Relaxed structures from a DFT study of N on O's site in amorphous In-Ga oxide (In:Ga = 1:2)

They can include metastable forms and reference structures, such as a clean host or a free molecule. Learned potentials proposed many of the starting structures, and made any amorphous part.

A periodic cell (Ga48In24NO107, charge +1), relaxed in r2SCAN:
180
Lattice="13.0972 0 0 0 13.0972 0 0 0 13.0972" pbc="T T T"
O 9.111 1.351 0.042
O 10.585 9.387 0.023
O 0.978 5.923 0.18
O 0.458 10.542 0.232
O 3.139 9.019 0.294
Ga 10.244 11.216 0.35
Ga 12.937 1.792 0.534
O 8.359 10.799 0.461
O 11.095 12.846 0.674
Ga 2.691 3.067 0.82
O 3.88 5.954 0.879
O 5.771 11.325 0.868
In 4.519 13.04 0.921
Ga 8.652 6.17 0.983
O 12.757 8.096 1.11
Ga 11.057 4.211 1.344
O 6.948 5.622 1.354
O 0.656 0.497 1.506
O 6.239 1.2 1.504
O 3.176 1.438 1.493
O 11.443 2.438 1.478
O 9.371 4.735 1.863
Ga 0.138 6.492 1.878
O 9.151 7.742 1.892
In 12.932 11.741 1.86
In 9.88 1.065 1.989
Ga 7.12 10.884 2.037
In 2.067 9.039 2.127
In 11.101 8.738 2.233
O 11.053 10.845 2.219
O 3.122 12.021 2.335
O 2.527 3.962 2.446
O 12.503 4.831 2.364
Ga 3.095 5.733 2.494
O 1.77 7.008 2.602
Ga 2.096 0.438 2.703
Ga 7.658 4.872 3.042
Ga 6.509 1.893 3.166
O 3.854 9.325 3.172
O 0.733 10.183 3.184
O 8.418 11.886 3.168
O 8.402 1.821 3.313
O 6.228 3.732 3.314
O 11.95 7.192 3.345
N 7.047 9.273 3.321
O 5.737 11.744 3.459
O 10.934 0.175 3.619
O 4.425 6.13 3.644
Ga 4.037 11.094 3.649
Ga 8.539 8.066 3.66
In 5.329 7.953 3.771
Ga 10.184 11.476 3.821
O 0.516 12.703 3.893
O 0.241 2.548 4.042
O 7.276 6.573 4.034
O 9.922 9.465 4.047
Ga 2.175 3.149 4.133
Ga 12.812 4.305 4.103
O 2.633 1.326 4.216
Ga 12.372 1.022 4.518
O 8.73 4.452 4.539
Ga 7.155 11.772 4.564
O 5.734 1.252 4.701
O 1.404 4.807 4.739
O 7.245 9.859 4.72
Ga 1.097 11.157 4.741
Ga 8.918 2.612 4.898
In 5.244 4.686 4.961
Ga 11.307 6.802 4.975
O 10.748 2.499 5.207
O 3.676 3.402 5.245
O 9.505 7.22 5.208
O 2.928 11.301 5.157
O 11.79 5.08 5.417
Ga 3.968 1.517 5.494
O 5.034 8.761 5.741
O 10.599 11.459 5.69
Ga 8.196 5.914 5.785
O 2.057 7.758 6.055
O 11.935 8.039 6.184
In 10.211 9.414 6.195
O 7.467 12.462 6.155
O 12.711 0.595 6.34
O 4.372 6.088 6.313
O 0.444 10.421 6.288
O 7.973 2.147 6.4
O 6.751 4.867 6.372
In 2.402 5.613 6.371
Ga 10.871 3.825 6.456
Ga 0.526 8.614 6.523
Ga 6.679 9.057 6.514
O 4.494 0.065 6.577
Ga 6.401 0.913 6.585
Ga 3.611 8.478 6.854
O 2.453 1.971 7.042
O 7.383 7.371 6.982
Ga 3.31 11.829 6.969
Ga 11.275 12.624 6.951
O 9.421 4.844 7.095
O 8.29 9.886 7.071
O 5.566 2.525 7.153
Ga 1.033 0.977 7.562
Ga 7.193 3.483 7.569
O 10.334 0.87 7.769
O 3.369 10.143 7.831
Ga 7.468 11.506 7.799
O 1.76 12.403 7.813
O 11.752 3.317 8.005
O 6.054 10.284 7.972
O 1.455 4.989 8.135
In 5.629 6.187 8.075
O 10.406 9.134 8.27
O 6.678 0.084 8.413
In 3.896 2.648 8.361
O 3.721 7.477 8.392
O 0.64 8.653 8.444
O 11.693 5.905 8.482
O 11.867 11.757 8.476
In 0.606 10.845 8.647
Ga 12.893 4.567 8.794
O 4.236 4.684 8.755
Ga 9.828 5.419 8.772
O 7.205 5.03 8.932
In 8.362 8.414 8.865
Ga 11.489 1.704 8.981
In 8.662 0.821 9.145
O 7.9 2.681 9.11
O 8.773 11.783 9.116
O 0.22 1.478 9.196
In 11.78 7.851 9.235
Ga 4.78 10.476 9.305
O 6.481 7.72 9.411
O 4.107 12.264 9.489
Ga 2.686 4.928 9.651
O 9.674 7.006 9.713
In 2.337 8.177 9.722
In 10.508 10.769 9.774
O 4.942 1.85 9.921
Ga 5.692 0.139 10.148
O 2.522 3.162 10.213
O 10.31 1.431 10.352
Ga 7.763 4.011 10.366
O 9.615 4.52 10.412
O 12.079 9.602 10.415
O 1.601 11.053 10.475
O 13.072 4.045 10.573
O 1.998 6.251 10.647
O 4.219 9.169 10.593
O 8.741 9.597 10.672
O 5.974 11.216 10.784
Ga 2.778 12.427 10.773
O 7.444 0.441 10.992
Ga 0.866 2.257 10.952
Ga 5.625 7.819 10.963
O 11.989 6.831 11.22
O 2.301 0.98 11.341
In 7.957 11.515 11.286
Ga 3.858 2.123 11.391
Ga 10.289 5.95 11.436
O 4.717 6.369 11.533
O 1.429 8.57 11.565
O 10.075 11.938 11.612
O 12.434 1.356 11.925
Ga 13.011 5.307 11.946
Ga 10.615 0.713 12.045
O 6.947 3.705 11.988
O 5.07 0.761 12.144
In 12.49 8.812 12.284
Ga 1.936 10.264 12.277
O 8.92 6.73 12.388
O 6.441 8.641 12.428
O 3.32 11.568 12.388
In 4.931 10.157 12.514
In 2.743 6.951 12.557
In 8.565 8.791 12.611
In 7.053 1.665 12.699
O 4.042 3.437 12.705
O 11.306 4.966 12.789
O 1.098 2.996 12.952
In 5.49 5.022 12.982

A periodic cell (Ga48In24NO107, charge +1), relaxed in HSE06:
180
Lattice="13.0972 0 0 0 13.0972 0 0 0 13.0972" pbc="T T T"
O 10.557 9.406 0.017
O 9.111 1.352 0.053
O 0.973 5.916 0.176
O 0.439 10.518 0.201
O 3.136 8.996 0.288
Ga 10.222 11.219 0.349
Ga 12.937 1.772 0.538
O 8.342 10.8 0.464
O 11.073 12.835 0.679
Ga 2.695 3.063 0.823
O 3.871 5.928 0.871
O 5.754 11.312 0.884
In 4.55 13.058 0.929
Ga 8.649 6.187 0.993
O 12.641 8.025 1.064
Ga 11.053 4.217 1.348
O 6.952 5.61 1.34
O 0.648 0.468 1.51
O 6.247 1.224 1.497
O 3.175 1.429 1.482
O 11.448 2.444 1.47
In 12.954 11.701 1.834
O 9.372 4.75 1.863
Ga 0.132 6.501 1.88
O 9.155 7.736 1.922
In 9.898 1.074 1.992
Ga 7.117 10.877 2.048
In 2.165 9.023 2.148
In 11.08 8.729 2.236
O 11.085 10.831 2.235
O 3.164 12.033 2.332
O 2.525 3.96 2.449
O 12.477 4.856 2.389
Ga 3.104 5.726 2.491
O 1.78 7.011 2.575
Ga 2.105 0.425 2.687
Ga 7.657 4.882 3.044
O 0.815 10.184 3.137
Ga 6.529 1.903 3.162
O 3.923 9.332 3.178
O 8.441 11.872 3.175
O 8.418 1.827 3.31
O 6.238 3.736 3.325
O 11.99 7.239 3.376
N 7.057 9.281 3.362
O 5.775 11.755 3.454
O 10.946 0.183 3.622
O 4.426 6.138 3.646
Ga 4.079 11.108 3.638
Ga 8.546 8.069 3.676
In 5.363 7.939 3.792
Ga 10.208 11.477 3.822
O 0.529 12.676 3.885
O 0.237 2.546 4.041
O 7.273 6.579 4.029
Ga 2.174 3.14 4.132
Ga 12.809 4.302 4.117
O 9.925 9.47 4.066
O 2.624 1.314 4.206
Ga 12.41 0.991 4.504
O 8.724 4.463 4.539
Ga 7.188 11.773 4.566
O 5.75 1.244 4.687
O 7.22 9.868 4.726
Ga 1.135 11.137 4.714
O 1.405 4.786 4.762
Ga 8.919 2.628 4.897
In 5.234 4.684 4.962
Ga 11.313 6.821 4.98
O 2.959 11.3 5.137
O 10.735 2.53 5.227
O 3.698 3.37 5.206
O 9.505 7.215 5.199
O 11.794 5.096 5.422
Ga 3.988 1.507 5.454
O 10.609 11.463 5.694
Ga 8.193 5.918 5.788
O 5.044 8.714 5.761
O 2.047 7.758 6.08
O 11.925 8.055 6.199
In 10.207 9.431 6.205
O 7.454 12.459 6.162
O 12.713 0.602 6.336
O 4.342 6.038 6.329
O 0.48 10.414 6.258
O 7.961 2.157 6.386
O 6.743 4.873 6.359
In 2.372 5.626 6.386
Ga 10.862 3.851 6.462
Ga 0.516 8.619 6.537
Ga 6.682 9.054 6.527
O 4.488 0.079 6.565
Ga 6.407 0.919 6.582
Ga 3.603 8.495 6.859
Ga 3.309 11.841 6.948
O 7.391 7.374 6.987
Ga 11.286 12.628 6.953
O 2.445 1.992 7.057
O 9.421 4.873 7.105
O 8.289 9.887 7.078
O 5.567 2.519 7.157
Ga 1.033 0.991 7.564
Ga 7.178 3.486 7.563
O 10.344 0.855 7.788
O 3.384 10.163 7.81
Ga 7.466 11.509 7.803
O 1.76 12.413 7.791
O 11.719 3.345 8.03
O 6.063 10.278 7.985
O 1.437 4.996 8.144
In 5.599 6.174 8.077
O 10.392 9.134 8.271
O 6.681 0.085 8.417
In 3.901 2.646 8.354
O 3.718 7.496 8.391
O 11.703 5.925 8.498
O 0.639 8.679 8.454
O 11.873 11.724 8.459
In 0.623 10.862 8.631
Ga 12.884 4.572 8.813
O 4.207 4.674 8.76
Ga 9.857 5.428 8.776
O 7.128 4.989 8.926
In 8.352 8.405 8.861
Ga 11.478 1.719 8.988
O 7.932 2.687 9.089
O 8.776 11.796 9.113
In 8.662 0.826 9.15
O 0.206 1.491 9.192
In 11.763 7.865 9.242
Ga 4.777 10.483 9.301
O 6.481 7.693 9.409
O 4.105 12.258 9.503
Ga 2.663 4.906 9.658
O 9.665 7.012 9.707
In 2.331 8.165 9.725
In 10.502 10.771 9.765
O 4.918 1.838 9.919
Ga 5.689 0.14 10.147
O 2.508 3.152 10.23
Ga 7.747 4.003 10.35
O 10.305 1.431 10.358
O 9.586 4.547 10.41
O 12.036 9.586 10.429
O 1.592 11.051 10.461
O 13.079 4.057 10.587
O 2.027 6.256 10.645
O 4.223 9.176 10.584
O 8.724 9.609 10.651
O 5.979 11.228 10.788
Ga 2.774 12.414 10.781
O 7.439 0.449 10.991
Ga 0.865 2.252 10.963
Ga 5.62 7.826 10.956
O 11.97 6.825 11.216
O 2.299 0.968 11.335
In 7.959 11.527 11.261
Ga 3.849 2.113 11.393
Ga 10.272 5.96 11.443
O 4.73 6.384 11.559
O 1.421 8.559 11.557
O 10.059 11.939 11.607
O 12.427 1.349 11.931
Ga 10.604 0.712 12.05
O 6.939 3.694 11.975
Ga 12.982 5.319 11.957
O 5.073 0.76 12.148
In 12.47 8.814 12.282
Ga 1.927 10.241 12.264
O 8.93 6.761 12.407
O 6.442 8.664 12.404
O 3.308 11.534 12.377
In 4.938 10.171 12.503
In 2.74 6.934 12.558
In 8.558 8.814 12.581
In 7.063 1.67 12.694
O 4.044 3.426 12.708
O 11.288 4.962 12.789
O 1.103 2.966 12.964
In 5.488 5.015 12.975

A periodic cell (Ga48In24NO107, net moment 1 μB), relaxed in r2SCAN:
180
Lattice="13.0972 0 0 0 13.0972 0 0 0 13.0972" pbc="T T T"
O 9.132 1.317 0.019
O 10.62 9.403 0.038
O 0.981 5.96 0.201
O 3.176 9.033 0.281
Ga 10.248 11.208 0.323
O 0.614 10.439 0.436
O 8.362 10.871 0.382
Ga 12.939 1.822 0.541
O 5.793 11.561 0.699
O 11.127 12.798 0.696
In 4.448 0.059 0.824
Ga 2.677 3.168 0.817
O 3.879 5.927 0.933
Ga 8.652 6.192 0.957
O 12.728 8.082 1.188
Ga 11.085 4.227 1.399
O 6.973 5.599 1.363
O 0.632 0.474 1.456
O 6.216 1.296 1.452
O 3.122 1.515 1.472
O 11.454 2.444 1.513
O 9.076 7.84 1.752
O 9.413 4.805 1.884
Ga 0.143 6.468 1.919
Ga 7.028 10.943 1.889
In 12.866 11.748 1.936
In 9.929 1.04 1.957
In 1.879 9.109 2.032
In 11.028 8.675 2.296
O 11.008 10.795 2.286
O 3.123 12.091 2.284
O 12.573 4.786 2.396
O 2.547 3.995 2.492
N 6.724 9.11 2.459
Ga 3.111 5.777 2.571
O 1.763 7.043 2.618
Ga 2.049 0.468 2.654
Ga 6.609 1.935 3.102
Ga 7.756 4.93 3.065
O 8.487 1.887 3.228
O 3.611 9.372 3.203
O 8.355 11.713 3.191
O 0.656 10.216 3.282
O 6.336 3.765 3.368
O 11.82 7.069 3.37
Ga 8.201 8.4 3.472
O 5.723 11.539 3.462
O 10.896 0.15 3.642
Ga 3.951 11.121 3.607
O 4.476 6.199 3.695
In 5.202 8.128 3.689
Ga 10.141 11.456 3.846
O 0.472 12.756 3.883
O 7.48 6.695 4.013
O 9.791 9.304 4.039
O 0.289 2.55 4.08
O 2.622 1.27 4.195
Ga 2.208 3.126 4.182
Ga 12.874 4.311 4.155
O 5.864 1.129 4.572
Ga 12.321 1.07 4.565
O 8.83 4.493 4.554
Ga 7.133 11.391 4.596
Ga 9.017 2.642 4.829
O 1.482 4.806 4.786
Ga 1.083 11.241 4.773
O 7.248 9.541 4.854
In 5.271 4.679 4.98
O 3.815 3.253 5.135
Ga 11.308 6.758 5.079
Ga 4.14 1.413 5.205
O 10.845 2.481 5.164
O 2.923 11.434 5.156
O 11.871 5.042 5.502
Ga 8.177 6.039 5.741
O 4.947 8.725 5.741
O 10.56 11.353 5.698
O 9.667 7.112 5.803
O 2.051 7.817 6.049
O 12.005 8.136 6.085
O 7.379 12.309 6.112
In 10.101 9.271 6.223
O 8.085 2.046 6.294
O 6.847 4.877 6.341
O 12.703 0.553 6.357
In 2.344 5.718 6.439
O 4.35 5.87 6.412
O 0.514 10.512 6.357
Ga 6.485 0.884 6.522
Ga 10.961 3.747 6.507
Ga 0.536 8.694 6.536
O 4.46 0.218 6.592
Ga 6.62 9.011 6.55
Ga 3.556 8.588 6.885
Ga 11.276 12.547 6.949
O 7.254 7.331 7.021
Ga 3.304 11.932 6.976
O 2.264 2.269 7.111
O 5.742 2.56 7.053
O 9.404 4.448 7.217
O 8.257 9.8 7.247
Ga 7.45 3.472 7.439
Ga 1.009 1.085 7.592
O 10.347 0.829 7.759
O 3.285 10.227 7.836
Ga 7.444 11.464 7.817
O 1.788 12.53 7.841
O 5.953 10.314 7.923
O 11.96 3.205 7.957
In 3.998 2.67 8.144
In 5.681 6.149 8.098
O 1.449 5.136 8.228
O 10.44 9.11 8.297
O 6.692 0.082 8.369
O 3.688 7.49 8.354
O 11.611 5.845 8.452
O 0.639 8.676 8.46
O 11.875 11.723 8.491
In 0.666 10.901 8.618
Ga 12.882 4.588 8.812
Ga 9.647 5.374 8.78
O 4.355 4.644 8.895
O 7.461 5.147 8.94
In 8.36 8.393 8.94
Ga 11.504 1.658 8.98
In 8.659 0.81 9.128
O 7.844 2.669 9.087
O 8.767 11.77 9.131
In 11.771 7.797 9.235
O 0.202 1.37 9.286
Ga 4.75 10.499 9.314
O 6.451 7.729 9.437
O 4.075 12.281 9.476
Ga 2.735 4.913 9.675
O 9.677 6.973 9.727
In 2.313 8.133 9.734
O 4.86 1.837 9.803
In 10.518 10.725 9.783
Ga 5.672 0.169 10.108
O 2.474 3.186 10.25
O 10.295 1.447 10.332
Ga 7.787 3.995 10.36
O 9.646 4.46 10.455
O 12.046 9.528 10.476
O 1.539 11.113 10.509
O 13.041 4.036 10.584
O 4.186 9.186 10.587
O 2.077 6.242 10.702
O 8.748 9.585 10.725
O 5.964 11.239 10.738
Ga 2.745 12.477 10.759
Ga 0.849 2.263 10.94
O 7.434 0.444 10.961
Ga 5.615 7.86 10.992
O 12.015 6.775 11.226
Ga 3.827 2.198 11.3
In 7.951 11.51 11.284
O 2.283 1.011 11.383
Ga 10.308 5.908 11.433
O 4.753 6.404 11.602
O 1.421 8.58 11.581
O 10.108 11.952 11.591
O 12.411 1.381 11.947
Ga 10.622 0.706 12.012
O 6.939 3.701 11.963
Ga 13.033 5.25 11.995
O 5.057 0.852 12.063
In 12.492 8.726 12.318
Ga 1.947 10.273 12.263
O 8.924 6.712 12.351
O 6.441 8.721 12.417
O 3.308 11.605 12.363
In 4.922 10.206 12.518
In 2.785 6.965 12.602
In 7.066 1.668 12.658
O 4.024 3.478 12.677
In 8.573 8.785 12.688
O 11.327 4.959 12.837
O 1.058 3.072 12.979
In 5.499 5.018 13.013

A periodic cell (Ga48In24NO107, net moment 1 μB), relaxed in HSE06:
180
Lattice="13.0972 0 0 0 13.0972 0 0 0 13.0972" pbc="T T T"
O 9.135 1.322 0.032
O 10.601 9.429 0.034
O 0.962 5.96 0.179
O 3.173 9.009 0.27
Ga 10.23 11.222 0.317
O 0.615 10.412 0.429
O 8.347 10.882 0.381
Ga 12.943 1.805 0.548
O 5.765 11.54 0.737
O 11.113 12.796 0.702
Ga 2.683 3.163 0.823
In 4.479 0.079 0.851
O 3.854 5.893 0.903
Ga 8.632 6.211 0.959
O 12.64 8.042 1.148
O 6.969 5.584 1.345
O 6.231 1.309 1.45
Ga 11.076 4.236 1.383
O 0.627 0.46 1.476
O 3.122 1.51 1.473
O 11.454 2.456 1.498
O 9.072 7.848 1.756
O 9.411 4.828 1.875
Ga 0.133 6.484 1.906
Ga 7.027 10.938 1.906
In 12.883 11.729 1.925
In 9.941 1.055 1.964
In 1.937 9.118 2.031
In 11.011 8.675 2.297
O 11.039 10.791 2.301
O 3.155 12.114 2.297
O 12.545 4.814 2.396
O 2.539 4.006 2.49
Ga 3.11 5.787 2.547
N 6.737 9.105 2.491
O 1.765 7.06 2.573
Ga 2.058 0.468 2.663
Ga 6.613 1.944 3.106
Ga 7.773 4.931 3.071
O 8.488 1.868 3.241
O 3.648 9.389 3.196
O 0.708 10.228 3.25
O 8.371 11.691 3.204
O 6.349 3.774 3.359
O 11.858 7.113 3.388
Ga 8.216 8.383 3.498
O 5.75 11.535 3.483
O 10.904 0.157 3.642
Ga 3.978 11.137 3.611
O 4.476 6.222 3.661
In 5.213 8.138 3.702
Ga 10.161 11.455 3.846
O 0.483 12.751 3.893
O 7.506 6.676 4.014
O 9.8 9.304 4.041
O 0.276 2.559 4.082
Ga 12.873 4.321 4.145
O 2.632 1.297 4.191
Ga 2.21 3.14 4.175
O 8.855 4.476 4.546
Ga 12.331 1.064 4.566
O 5.855 1.158 4.579
Ga 7.16 11.37 4.61
Ga 8.993 2.63 4.848
O 1.474 4.807 4.794
Ga 1.1 11.231 4.761
In 5.264 4.711 4.947
O 7.266 9.528 4.872
O 3.813 3.287 5.131
Ga 11.318 6.777 5.077
O 2.932 11.427 5.145
Ga 4.139 1.448 5.231
O 10.82 2.471 5.19
O 11.863 5.05 5.484
O 4.963 8.726 5.742
O 10.57 11.345 5.699
Ga 8.206 6 5.763
O 9.664 7.132 5.765
O 2.05 7.805 6.085
O 12.007 8.131 6.119
O 7.374 12.299 6.123
In 10.104 9.268 6.23
O 8.052 2.073 6.316
O 6.838 4.852 6.276
O 0.536 10.501 6.342
O 12.7 0.558 6.362
In 2.355 5.704 6.439
O 4.347 5.908 6.381
Ga 6.485 0.88 6.526
Ga 10.928 3.773 6.479
O 4.463 0.201 6.57
Ga 0.539 8.691 6.553
Ga 6.639 8.984 6.558
Ga 3.569 8.586 6.88
O 7.256 7.306 7.038
Ga 3.304 11.929 6.956
Ga 11.286 12.536 6.951
O 2.288 2.23 7.119
O 5.704 2.53 7.081
O 9.409 4.569 7.194
O 8.269 9.784 7.258
Ga 7.349 3.489 7.479
Ga 1.014 1.07 7.592
O 10.352 0.798 7.773
O 3.316 10.234 7.819
Ga 7.443 11.453 7.821
O 1.79 12.516 7.833
O 11.868 3.252 7.985
O 5.982 10.277 7.954
In 5.631 6.16 8.094
In 3.982 2.66 8.18
O 1.444 5.101 8.205
O 10.447 9.114 8.305
O 6.693 0.068 8.38
O 3.713 7.517 8.363
O 11.68 5.882 8.48
O 0.652 8.697 8.476
O 11.885 11.701 8.486
In 0.674 10.906 8.617
O 4.271 4.647 8.832
Ga 12.897 4.567 8.813
Ga 9.819 5.377 8.762
O 7.236 5.007 8.884
In 8.353 8.386 8.941
Ga 11.489 1.665 8.973
In 8.666 0.791 9.135
O 7.915 2.649 9.07
O 8.766 11.764 9.133
O 0.193 1.418 9.263
In 11.781 7.834 9.254
Ga 4.758 10.502 9.315
O 6.48 7.679 9.468
O 4.084 12.276 9.496
Ga 2.698 4.897 9.676
O 9.669 6.964 9.692
In 2.331 8.141 9.734
O 4.857 1.835 9.826
In 10.514 10.73 9.78
Ga 5.677 0.167 10.114
O 10.301 1.434 10.335
O 2.467 3.182 10.28
Ga 7.757 3.983 10.319
O 9.604 4.501 10.421
O 12.028 9.54 10.494
O 1.542 11.106 10.5
O 13.052 4.052 10.59
O 4.198 9.188 10.584
O 2.088 6.258 10.681
O 8.744 9.587 10.72
O 5.97 11.239 10.751
Ga 2.753 12.459 10.773
O 7.433 0.439 10.971
Ga 0.85 2.26 10.959
Ga 5.62 7.862 11.001
O 11.977 6.793 11.225
Ga 3.824 2.179 11.321
In 7.953 11.509 11.272
O 2.284 0.997 11.37
Ga 10.271 5.93 11.431
O 4.757 6.412 11.619
O 1.412 8.574 11.567
O 10.097 11.957 11.588
O 6.943 3.691 11.945
Ga 10.616 0.709 12.018
O 12.412 1.374 11.953
Ga 12.989 5.282 11.983
O 5.061 0.84 12.08
In 12.482 8.75 12.323
Ga 1.946 10.252 12.253
O 8.911 6.74 12.357
O 6.441 8.738 12.416
O 3.301 11.574 12.362
In 4.928 10.216 12.514
In 2.773 6.95 12.59
In 7.077 1.675 12.656
O 4.036 3.459 12.69
In 8.568 8.806 12.684
O 11.295 4.955 12.813
O 1.07 3.038 12.99
In 5.498 5.011 13.002

A periodic cell (Ga48In24O108), relaxed in r2SCAN:
180
Lattice="13.0972 0 0 0 13.0972 0 0 0 13.0972" pbc="T T T"
O 9.209 1.4 0.061
O 0.924 5.945 0.227
Ga 10.233 11.368 0.17
O 3.138 9.027 0.262
O 10.435 9.553 0.253
O 0.41 10.423 0.287
O 8.351 11.37 0.251
Ga 12.995 1.716 0.563
O 5.73 11.444 0.698
In 4.472 13.066 0.743
Ga 2.706 3.048 0.818
O 3.826 5.934 0.837
O 11.175 12.759 0.852
O 12.308 7.844 1.113
Ga 8.723 6.234 1.173
O 0.756 0.382 1.448
O 6.355 1.037 1.416
Ga 11.133 4.16 1.366
O 7.01 5.528 1.375
O 3.238 1.428 1.5
O 11.556 2.395 1.545
O 9.372 4.555 1.699
Ga 7.18 11.222 1.814
O 7.544 9.409 1.889
In 12.969 11.656 1.906
In 9.978 1.024 2.03
Ga 0.083 6.534 2.012
In 2.325 9.031 2.179
O 3.249 11.976 2.342
O 9.273 7.477 2.375
O 2.463 3.903 2.459
O 12.44 4.878 2.515
Ga 3.049 5.66 2.454
In 10.999 8.702 2.491
O 1.799 7.029 2.576
Ga 2.164 0.36 2.668
Ga 7.755 4.416 2.742
O 11.318 10.748 2.658
Ga 6.6 1.726 3.068
O 8.478 2.06 3.168
O 6.191 3.536 3.182
O 4.101 9.243 3.228
O 1.017 10.188 3.197
O 8.522 11.973 3.194
O 5.915 11.7 3.341
O 4.495 5.885 3.488
Ga 8.108 8.601 3.488
O 12.132 7.301 3.621
Ga 4.223 11.05 3.627
O 10.953 0.251 3.763
Ga 10.252 11.512 3.948
O 0.594 12.688 3.901
O 0.28 2.574 4.124
O 7.072 7.136 4.117
O 2.632 1.279 4.183
Ga 2.169 3.135 4.208
O 9.706 9.485 4.16
Ga 12.825 4.337 4.258
In 5.028 7.676 4.316
O 8.576 4.645 4.386
Ga 12.484 0.994 4.534
O 5.864 1.097 4.614
Ga 7.271 11.569 4.565
Ga 1.289 11.177 4.738
Ga 8.971 2.819 4.818
O 1.485 4.811 4.832
O 7.152 9.745 4.809
In 5.325 4.537 4.892
O 10.764 2.732 5.145
Ga 4.132 1.411 5.195
O 3.781 3.257 5.194
Ga 11.302 6.838 5.16
O 3.129 11.415 5.162
O 11.869 5.139 5.609
Ga 7.985 6.267 5.567
O 9.583 7.178 5.697
O 10.548 11.422 5.814
O 4.846 9.02 5.893
O 4.441 6.236 6.041
O 2.036 7.823 6.083
O 7.427 12.451 6.125
O 8.073 2.215 6.287
O 6.795 4.99 6.266
O 11.9 8.152 6.327
In 10.029 9.336 6.284
O 0.616 10.477 6.287
O 12.689 0.634 6.365
Ga 6.54 1.024 6.544
In 2.49 5.675 6.498
Ga 6.592 9.203 6.545
Ga 10.867 3.869 6.562
Ga 0.493 8.665 6.551
O 4.417 0.369 6.694
O 7.144 7.471 6.928
O 5.739 2.679 7.022
Ga 3.448 8.7 6.975
Ga 3.363 11.988 7.005
Ga 11.29 12.622 6.987
O 2.164 2.386 7.108
O 9.321 4.592 7.298
O 8.196 9.905 7.301
Ga 7.4 3.651 7.476
Ga 0.98 1.15 7.593
O 10.365 0.887 7.809
Ga 7.427 11.602 7.822
O 1.791 12.604 7.758
In 5.599 6.303 7.947
O 3.185 10.312 7.938
O 5.875 10.542 7.893
O 11.873 3.312 8.001
In 3.957 2.631 8.066
O 1.31 5.269 8.187
O 3.969 4.776 8.292
O 6.699 0.218 8.377
O 3.647 7.505 8.351
O 10.359 9.214 8.376
O 11.556 5.943 8.531
O 0.607 8.739 8.489
In 0.751 10.95 8.539
O 11.947 11.764 8.488
Ga 12.822 4.665 8.841
Ga 9.713 5.487 8.837
O 7.058 5.104 8.925
Ga 11.504 1.763 9.006
In 8.674 0.919 9.14
O 7.892 2.772 9.065
In 8.322 8.581 9.075
O 8.763 11.862 9.143
O 0.199 1.46 9.296
In 11.725 7.904 9.284
O 6.395 7.883 9.352
Ga 4.744 10.594 9.352
Ga 2.63 4.951 9.548
O 4.047 12.386 9.485
O 4.892 1.985 9.777
O 9.565 7.07 9.784
In 2.268 8.187 9.751
In 10.553 10.856 9.793
Ga 5.651 0.276 10.112
O 2.503 3.265 10.24
O 10.277 1.66 10.344
Ga 7.653 4.064 10.339
O 9.465 4.634 10.513
O 1.524 11.133 10.485
O 13.043 4.1 10.608
O 2.066 6.272 10.641
O 4.138 9.223 10.559
O 11.948 9.57 10.573
O 5.929 11.312 10.734
Ga 2.716 12.5 10.782
O 7.444 0.549 10.94
Ga 5.563 7.843 10.92
O 8.725 9.697 10.88
Ga 0.865 2.338 10.97
In 7.926 11.618 11.241
O 2.302 1.066 11.349
Ga 3.841 2.254 11.281
O 11.909 6.831 11.25
Ga 10.174 6.045 11.539
O 4.747 6.347 11.494
O 10.215 12.134 11.518
O 1.342 8.564 11.597
O 5.066 0.871 12.014
Ga 10.62 0.875 11.981
O 12.425 1.373 11.958
O 6.887 3.706 11.973
Ga 12.922 5.345 12.006
Ga 1.84 10.268 12.248
O 6.343 8.69 12.36
In 12.338 8.788 12.413
O 3.237 11.596 12.381
In 4.861 10.163 12.495
In 2.677 6.939 12.557
O 8.971 6.938 12.617
In 7.126 1.695 12.669
O 4.053 3.446 12.716
O 11.264 4.936 12.815
In 8.362 8.986 12.949
O 1.103 2.971 12.982
In 5.488 5.055 12.999
